Relaxed structures: amorphous Ta52Y37Si11 oxide

A learned potential made each cell by melting and quenching, and DFT then relaxed it at 0 K.

A cell of the glass, with its volume free (O66Si4Ta16Y12), relaxed in r2SCAN+rVV10:
98
Lattice="10.868 0 0 0 10.868 0 0 0 10.868" pbc="T T T"
Ta 3.523 1.333 0.115
O 10.57 2.457 0.089
O 6.358 4.524 0.124
Y 9.833 0.372 0.372
O 3.573 10.429 0.411
O 3.827 4.774 0.559
O 1.054 4.905 0.622
O 7.727 1.838 0.66
Ta 10.601 6.261 0.709
Ta 5.2 6.032 0.932
Y 2.101 8.918 0.958
O 5.21 2.052 1.06
Y 6.87 8.83 1.146
O 2.42 2.157 1.371
O 8.887 9.337 1.774
Y 0.424 3.239 2.023
O 0.015 7.723 2.126
O 4.935 7.831 2.055
O 9.815 5.205 2.203
O 7.045 6.546 2.168
O 10.504 1.094 2.357
Ta 7.034 1.967 2.492
Y 3.869 3.52 2.488
O 6.564 10.823 2.477
O 7.555 3.825 2.605
O 4.789 5.474 2.819
O 1.59 9.925 2.774
Si 9.684 8.531 2.94
O 4.229 10.221 3.193
O 2.002 4.219 3.337
Ta 8.232 5.463 3.314
O 5.539 2.513 3.567
O 8.319 1.458 3.727
Ta 5.433 7.049 3.839
O 8.922 7.358 3.817
Si 5.731 10.268 3.773
Ta 2.577 10.716 4.088
Ta 10.157 0.795 4.217
O 6.368 8.81 4.18
O 9.78 9.673 4.164
O 3.048 1.738 4.266
O 0.296 2.59 4.318
O 6.697 5.888 4.654
O 8.971 4.616 4.903
O 5.752 0.397 5.048
O 0.943 0.145 5.138
Ta 1.824 3.477 5.079
O 3.857 3.789 5.329
Ta 4.944 2.1 5.448
O 4.41 6.994 5.381
O 3.279 9.736 5.517
O 9.604 1.166 5.994
O 1.201 4.993 5.99
O 1.638 7.58 6.081
Y 8.564 8.634 6.086
O 6.322 3.054 6.278
Si 9.083 5.104 6.442
O 9.984 6.519 6.36
Y 5.412 5.206 6.567
O 1.7 2.322 6.74
Si 0.744 6.398 6.701
O 4.126 1.503 7.048
Ta 3.018 8.612 7.027
O 7.623 10.52 6.986
O 7.701 5.592 7.094
Y 0.409 0.358 7.3
Y 8.054 1.946 7.309
O 10.101 9.324 7.31
O 9.716 3.951 7.408
O 4.816 9.122 7.745
O 3.657 4.37 8.006
O 1.847 9.586 8.044
Ta 3.019 2.635 8.16
O 3.411 7.155 8.249
O 7.243 8.129 8.204
O 0.768 6.429 8.304
O 5.664 6.014 8.546
O 9.907 1.583 8.658
Ta 7.139 10.017 8.758
O 7.624 3.475 9.022
O 1.389 3.681 9.012
O 6.759 1.082 9.067
Ta 5.162 7.742 9.098
Y 10.719 8.47 9.224
Ta 10.443 3.353 9.302
O 2.349 1.326 9.444
Y 7.771 5.797 9.395
O 4.575 2.462 9.59
Y 2.464 5.641 9.72
O 8.621 9.945 9.86
O 5.829 9.453 10.104
O 9.682 4.85 10.194
Ta 6.441 2.679 10.254
O 9.343 7.227 10.475
O 6.46 7.113 10.647
O 3.993 7.206 10.65
O 1.177 7.279 10.69
O 0.557 9.949 10.674

A cell of the glass, with its volume free (O69Si3Ta18Y12), relaxed in r2SCAN+rVV10:
102
Lattice="11.0949 0 0 0 11.0949 0 0 0 11.0949" pbc="T T T"
O 2.484 1.345 0.219
Y 8.771 4.175 0.37
O 8.781 9.366 0.379
O 4.536 10.278 0.626
O 1.189 3.794 0.877
O 5.026 3.116 1.006
O 4.582 6.659 0.992
Ta 4.106 1.041 1.165
Y 3.214 4.795 1.182
O 6.674 5.065 1.205
O 2.384 8.738 1.174
Ta 4.812 8.558 1.331
O 6.075 0.734 1.795
O 7.734 2.816 1.851
O 0.391 10.445 1.915
O 9.085 0.34 1.967
O 9.816 4.876 2.26
O 6.372 8.91 2.287
Si 1.827 9.781 2.349
O 0.131 2.302 2.547
O 1.628 5.622 2.476
O 2.97 10.941 2.536
O 3.482 2.207 2.633
Ta 6.132 3.807 2.636
Y 8.58 9.195 2.631
Ta 0.507 4.23 2.814
Ta 7.559 1.241 3.085
O 4.488 4.686 3.158
O 4.112 8.333 3.167
Ta 10.573 0.732 3.319
O 9.134 7.314 3.537
O 7.32 4.944 3.628
O 1.642 8.815 3.655
O 7.301 10.657 3.91
O 6.309 2.408 3.956
Ta 9.023 5.589 4.066
O 9.149 1.664 4.182
O 1.107 0.632 4.329
Ta 2.81 1.553 4.279
O 1.877 3.56 4.27
Si 2.92 8.016 4.289
O 9.967 10.139 4.325
O 10.685 4.694 4.562
O 2.852 6.45 4.582
Y 5.459 9.628 4.551
O 4.088 0.363 4.913
Ta 3.659 4.731 5.018
O 4.038 2.842 5.261
O 6.556 7.894 5.379
O 3.537 8.756 5.571
O 5.361 5.162 5.772
O 8.399 5.683 5.931
O 10.786 8.205 6.1
Ta 9.966 9.96 6.263
O 2.016 1.765 6.435
Y 0.722 3.751 6.382
O 8.117 10.138 6.467
O 2.667 4.793 6.63
Ta 6.398 6.556 6.588
O 10.716 0.484 6.845
O 5.542 10.273 6.768
Y 4.752 1.441 6.856
O 9.702 3.579 7.046
O 0.059 5.865 7.118
O 1.434 9.609 7.421
Si 6.955 10.6 7.511
Ta 1.526 0.389 7.682
O 6.965 1.134 7.665
Ta 9.378 5.385 7.742
O 4.998 7.117 7.657
Y 3.771 8.999 7.729
Ta 0.267 7.832 7.896
O 3.375 0.158 8.06
O 7.683 6.552 8.085
O 4.723 3.148 8.214
O 9.918 9.271 8.168
O 2.075 7.298 8.412
Y 8.78 2.247 8.696
Y 3.095 5.12 8.719
O 1.254 3.591 8.753
O 6.98 9.755 8.883
O 10.12 6.844 8.998
O 9.182 4.388 9.314
O 0.848 0.837 9.372
Y 8.493 8.196 9.615
O 5.245 5.198 9.808
O 8.614 0.547 10.005
Ta 5.266 3.052 10.008
O 3.729 8.617 9.952
O 0.542 8.812 9.988
O 7.146 3.09 10.062
O 3.258 3.589 10.348
O 5.095 1.196 10.395
Ta 1.267 2.664 10.415
Ta 2.125 7.928 10.49
O 10.463 2.41 10.703
O 2.264 6.083 10.679
O 8.105 6.323 10.78
O 6.21 8.235 10.918
Y 6.851 10.768 10.921
Y 10.364 10.935 10.944
Ta 6.236 6.297 10.956

A cell of the glass, with its volume free (O66Si4Ta16Y12), relaxed in r2SCAN+rVV10:
98
Lattice="11.061 0 0 0 11.061 0 0 0 11.061" pbc="T T T"
O 9.674 9.642 0.202
O 0.661 0.406 0.313
O 4.863 0.508 0.284
Ta 8.616 2.443 0.296
O 3.857 6.3 0.271
Y 5.796 4.329 0.39
O 9.416 6.161 0.393
O 3.703 3.288 0.531
Y 1.759 6.796 0.75
O 0.908 4.758 1.241
O 6.736 6.362 1.15
O 5.98 8.875 1.31
Ta 6.124 10.8 1.29
Y 1.133 2.352 1.44
O 7.882 4.005 1.415
Ta 10.973 10.239 1.507
O 7.587 1.009 1.551
O 0.895 8.672 1.592
O 9.934 2.216 1.728
Ta 8.386 5.831 2.011
O 5.12 4.883 2.372
O 3.089 7.628 2.418
Y 5.156 7.203 2.569
O 8.693 7.667 2.668
O 0.911 0.42 2.781
Si 0.443 4.906 2.793
O 9.51 10.374 2.82
O 9.911 5.157 3.068
O 5.475 10.924 3.099
O 0.999 6.372 3.187
Y 8.65 1.498 3.509
O 0.875 3.522 3.489
O 7.458 5.378 3.819
Ta 1.851 8.013 3.808
O 6.48 2.564 4.056
Ta 5.52 4.309 4.094
Ta 9.165 8.872 4.116
O 2.608 9.777 4.07
O 0.171 9.06 4.198
O 7.434 9.66 4.229
O 3.776 3.536 4.349
O 5.085 8.711 4.54
Si 5.879 10.14 4.469
O 4.89 6.131 4.619
Ta 1.221 10.934 4.653
O 9.18 3.319 4.805
O 10.463 0.712 4.992
O 2.068 1.567 5.038
O 9.318 7.177 5.096
Ta 9.034 5.184 5.152
O 2.486 7.224 5.359
Si 3.126 2.718 5.591
Y 0.151 2.884 5.588
O 5.744 0.049 5.731
O 8.035 1.153 5.718
O 10.867 5.103 5.867
Ta 6.231 1.995 6.02
O 6.023 4.066 5.986
O 9.331 9.53 6.047
Ta 4.649 7.448 6.065
O 4.314 1.981 6.34
O 2.131 3.639 6.491
O 1.338 10.323 6.466
O 6.307 7.228 6.74
Ta 9.369 0.26 6.788
O 8.357 5.425 6.848
O 3.766 8.875 7.149
Y 1.554 5.735 7.154
O 10.513 1.706 7.39
O 3.9 6.135 7.365
Y 9.541 7.507 7.395
O 0.676 7.812 7.417
O 6.612 2.433 7.775
Ta 2.03 9.134 7.846
Y 6.385 5.182 7.851
O 7.904 0.104 8.099
O 10.302 10.337 8.382
O 10.271 5.978 8.882
O 3.85 1.919 8.994
O 8.463 8.457 9.065
O 2.015 10.455 9.088
Y 0.55 0.975 9.241
O 2.299 5.081 9.207
Y 5.842 1.03 9.307
O 5.506 7.28 9.269
O 4.816 4.587 9.439
Ta 3.843 6.459 9.44
O 2.441 7.753 9.441
Ta 8.82 10.262 9.639
O 7.665 5.596 9.668
Ta 3.115 3.355 9.858
Si 9.272 5.365 9.976
O 9.359 1.073 10.215
O 1.372 2.704 10.26
O 9.499 3.775 10.291
O 7.022 10.319 10.475
O 6.832 2.519 10.566
Y 7.028 7.845 10.608

A cell of the glass, with its volume free (O69Si3Ta18Y12), relaxed in r2SCAN+rVV10:
102
Lattice="11.2055 0 0 0 11.2055 0 0 0 11.2055" pbc="T T T"
O 1.03 5.899 0.19
Y 0.211 10.673 0.247
O 7.331 6.463 0.294
Y 10.297 7.279 0.344
O 6.524 9.591 0.512
O 4.228 10.568 0.688
O 7.395 0.763 0.92
O 10.928 3.298 0.969
Y 2.966 1.25 1.229
O 4.138 7.603 1.193
Ta 1.243 4.317 1.258
Ta 8.34 10.317 1.407
O 3.064 5.379 1.656
O 0.262 8.671 1.743
Ta 5.022 9.155 1.701
Y 6.375 2.709 1.798
O 8.521 8.299 1.809
O 9.546 5.904 1.904
O 10.035 10.937 2.055
O 1.423 11.092 2.188
Ta 7.603 6.703 2.314
O 4.701 1.638 2.439
O 2.1 2.909 2.444
O 6.202 5.15 2.358
Ta 4.409 5.851 2.844
O 6.056 7.735 2.902
O 0.675 4.983 3.023
Ta 0.303 9.878 3.171
O 7.602 10.286 3.157
O 4.588 9.95 3.309
Ta 10.104 5.516 3.725
O 3.943 4.383 3.848
O 6.927 2.183 3.935
O 8.269 6.213 3.989
O 3.746 7.084 4.108
Ta 2.23 3.348 4.325
O 9.339 3.834 4.255
O 1.695 8.98 4.291
O 10.006 9.546 4.34
Y 4.917 0.857 4.449
O 0.445 2.57 4.644
O 9.181 0.848 4.845
O 10.879 6.726 4.827
O 3.125 1.963 5.012
Ta 8.297 10.203 4.999
Y 5.08 8.65 5.097
O 0.902 11.135 5.102
Ta 8.293 2.631 5.188
O 6.364 10.647 5.321
Y 1.8 6.924 5.401
O 7.644 8.365 5.387
O 1.903 4.738 5.637
Si 2.013 10.028 5.57
O 3.582 10.332 5.694
Ta 11.027 1.412 5.994
O 7.174 3.509 6.442
O 5.426 1.643 6.641
O 4.686 4.324 6.597
O 6.389 6.412 6.603
O 9.53 2.37 6.705
O 3.733 7.222 6.731
Si 7.22 7.805 6.865
O 1.52 9.165 6.861
O 8.402 10.512 6.929
O 1.112 2.306 7.105
Si 5.719 3.155 7.08
O 6.009 8.786 7.31
O 10.3 4.991 7.441
O 1.214 6.642 7.521
Y 6.167 10.941 7.548
Ta 4.762 5.981 7.568
O 11.104 0.314 7.673
Y 1.274 4.454 7.733
O 8.472 7.677 7.868
Ta 9.404 6.054 8.572
Ta 1.153 8.263 8.559
O 5.641 3.345 8.726
O 7.674 5.169 8.734
O 2.87 2.104 8.805
O 3.291 4.904 8.856
Y 9.414 10.474 8.881
Ta 0.887 1.457 8.989
O 5.369 6.423 9.328
O 10.668 7.448 9.272
O 4.795 10.786 9.25
O 0.316 3.195 9.365
O 0.373 9.777 9.438
O 7.322 0.092 9.467
O 2.541 7.989 9.687
Ta 3.95 3.198 9.826
O 10.346 1.003 10.048
O 9.695 5.356 10.311
Ta 6.687 5.143 10.366
O 1.715 0.767 10.592
Y 9.618 3.105 10.557
Ta 5.798 0.044 10.677
Y 3.295 6.297 10.804
O 4.942 1.813 10.928
O 4.961 4.567 11.043
O 9.373 9.645 11.025
O 2.569 3.424 11.172
O 7.515 3.615 11.183

A cell of the glass, with its volume free (O66Si4Ta16Y12), relaxed in r2SCAN+rVV10:
98
Lattice="10.9913 0 0 0 10.9913 0 0 0 10.9913" pbc="T T T"
O 8.185 1.337 0.115
O 2.981 5.358 0.108
Ta 9.993 1.913 0.153
Ta 8.211 7.508 0.222
O 10.399 10.965 0.185
O 6.656 3.619 0.294
O 10.201 7.351 0.437
O 1.325 9.072 0.422
O 0.31 3.536 0.458
O 1.965 0.932 0.843
O 4.324 10.008 0.862
Ta 6.601 1.932 1.012
Si 0.5 7.954 1.249
O 7.885 9.294 1.191
O 2.432 3.504 1.687
O 1.457 6.729 1.722
O 7.535 6.773 1.855
Ta 3.024 5.506 2.019
Y 5.637 8.43 1.986
O 4.884 1.782 2.081
O 9.881 2.365 2.07
O 4.301 6.822 2.134
O 7.344 0.644 2.416
Ta 0.572 3.646 2.419
Y 3.265 0.229 2.502
Si 7.997 10.156 2.521
O 10.273 5.093 2.651
O 10.958 8.485 2.699
O 6.919 3.075 2.914
Y 8.098 5.015 3.061
O 9.462 10.558 3.083
O 4.406 4.493 3.256
O 1.704 4.908 3.452
O 7.119 9.293 3.593
O 4.724 9.925 3.601
Ta 5.101 2.881 3.703
O 1.674 10.519 3.812
O 0.779 2.39 3.853
Y 0.465 6.639 4.007
Y 8.875 1.617 4.067
O 3.53 1.713 4.199
Ta 10.979 9.948 4.18
O 2.579 7.187 4.429
O 9.074 3.725 4.725
O 7.932 6.173 4.886
O 7.155 0.587 5.065
Ta 5.869 10.056 5.108
O 10.417 0.392 5.295
O 10.989 8.497 5.343
Ta 2.01 2.204 5.36
O 5.846 2.93 5.476
O 5.262 6.526 5.81
O 10.963 5.67 5.905
O 3.018 3.55 5.966
Ta 3.476 7.366 5.989
O 7.072 8.874 6.098
O 4.466 9.03 6.074
Ta 10.01 4.157 6.326
O 5.122 0.381 6.438
Ta 7.155 6.786 6.437
O 0.371 2.851 6.489
O 1.97 0.801 6.621
O 8.642 2.108 6.841
Ta 6.808 1.513 6.873
Y 4.789 4.33 7.017
O 2.254 8.433 7.021
O 3.072 5.904 7.204
O 8.805 7.483 7.295
Y 10.784 0.879 7.51
O 6.798 5.269 7.492
O 9.72 9.938 7.549
Y 0.147 8.149 7.574
Y 3.29 10.319 7.558
O 7.232 0 7.991
O 9.404 4.717 7.977
Ta 8.03 9.248 7.965
O 6.089 2.717 8.103
O 6.377 7.869 8.217
O 1.078 10.113 8.672
O 3.882 4.155 9.012
O 1.366 4.263 9.144
Ta 2.691 5.715 9.14
O 0.986 6.751 9.11
Y 7.479 4.081 9.249
O 4.01 7.212 9.328
O 4.929 9.659 9.311
Si 5.361 8.047 9.45
O 3.182 0.401 9.691
O 0.51 1.564 9.657
O 8.425 8.799 9.721
O 9.346 3.203 9.926
Y 10.535 5.169 9.928
O 8.338 5.917 10.235
Si 4.521 10.786 10.45
Y 2.412 2.893 10.484
Ta 1.159 10.771 10.494
O 5.568 1.002 10.651
O 6.161 7.793 10.835

A cell of the glass, with its volume free (O69Si3Ta18Y12), relaxed in r2SCAN+rVV10:
102
Lattice="10.9962 0 0 0 10.9962 0 0 0 10.9962" pbc="T T T"
Ta 4.759 6.371 0.023
O 9.742 4.936 0.171
O 0.381 1.521 0.287
Si 4.498 9.756 0.488
O 2.997 10.457 0.477
O 8.27 8.394 0.687
O 4.119 8.165 0.759
O 6.289 1.493 0.918
O 0.686 6.751 0.875
Ta 3.371 3.731 0.979
O 7.295 4.112 1.132
Y 1.442 8.813 1.052
O 8.935 0.582 1.246
O 3.183 5.645 1.223
O 2.736 1.859 1.45
Ta 7.838 2.345 1.553
O 1.407 3.984 1.579
Y 9.435 6.507 1.581
Ta 9.111 9.69 1.734
O 5.295 10.2 1.816
O 5.724 6.279 1.998
Ta 0.627 2.295 2.189
O 10.476 8.563 2.216
O 9.787 2.824 2.306
O 4.741 3.423 2.258
Ta 1.524 5.936 2.376
O 0.753 0.4 2.743
Ta 6.403 4.686 2.837
O 2.203 7.637 2.929
Y 5.003 1.155 2.971
O 7.691 9.134 3.005
O 10.804 5.714 3.129
Y 5.477 8.374 3.151
O 7.064 2.678 3.257
O 8.105 5.382 3.344
O 2.638 4.964 3.708
O 9.583 10.543 3.773
O 0.796 2.888 3.991
O 3.837 9.606 3.952
Si 0.184 10.778 4.143
O 3.278 1.559 4.237
Y 9.824 4.203 4.357
O 5.359 4.88 4.422
O 0.917 9.392 4.447
O 6.392 0.157 4.548
Ta 2.585 8.56 4.835
O 4.527 7.261 4.926
Ta 8.158 9.539 4.879
Ta 3.668 5.369 5.208
O 6.535 8.545 5.241
O 0.393 0.777 5.414
O 9.244 8.243 5.476
Ta 2.152 2.126 5.562
O 2.281 6.76 5.632
O 6.086 2.694 5.839
O 10.678 5.485 5.996
O 8.74 3.364 6.098
O 3.188 3.704 6.1
O 8.419 10.986 6.158
Ta 6.673 0.97 6.251
O 7.112 5.676 6.489
Ta 5.812 7.322 6.648
O 2.653 9.234 6.586
O 0.58 3.111 6.697
O 2.77 1.13 6.949
Y 9.936 1.544 6.999
O 4.528 5.797 7.039
Ta 7.094 3.854 7.097
Si 0.47 4.669 7.161
Y 9.354 6.93 7.25
O 0.335 8.128 7.482
O 5.639 0.195 7.558
O 7.36 7.937 7.633
O 7.719 1.872 7.762
O 1.85 5.199 7.784
O 4.713 8.333 7.753
Y 2.514 7.298 7.89
Y 3.652 10.481 8.107
O 5.692 3.32 8.331
O 10.445 4.963 8.418
O 10.177 10.841 8.503
Y 3.723 4.187 8.584
O 7.902 4.59 8.786
Ta 0.035 9.144 9.011
O 10.298 2.307 9.066
O 9.493 8.081 9.259
O 1.612 10.994 9.254
O 3.634 6.319 9.535
O 4.011 1.221 9.645
Y 6.273 1.385 9.602
Y 7.286 8.766 9.647
Ta 9.384 3.969 9.689
O 1.624 8.434 9.793
O 8 10.919 9.869
O 5.31 9.968 10.105
Ta 9.699 0.745 10.233
O 2.488 3.147 10.233
O 6.319 6.922 10.273
Ta 2.336 1.165 10.524
O 8.458 2.392 10.572
O 4.765 4.37 10.756
O 10.5 9.997 10.988
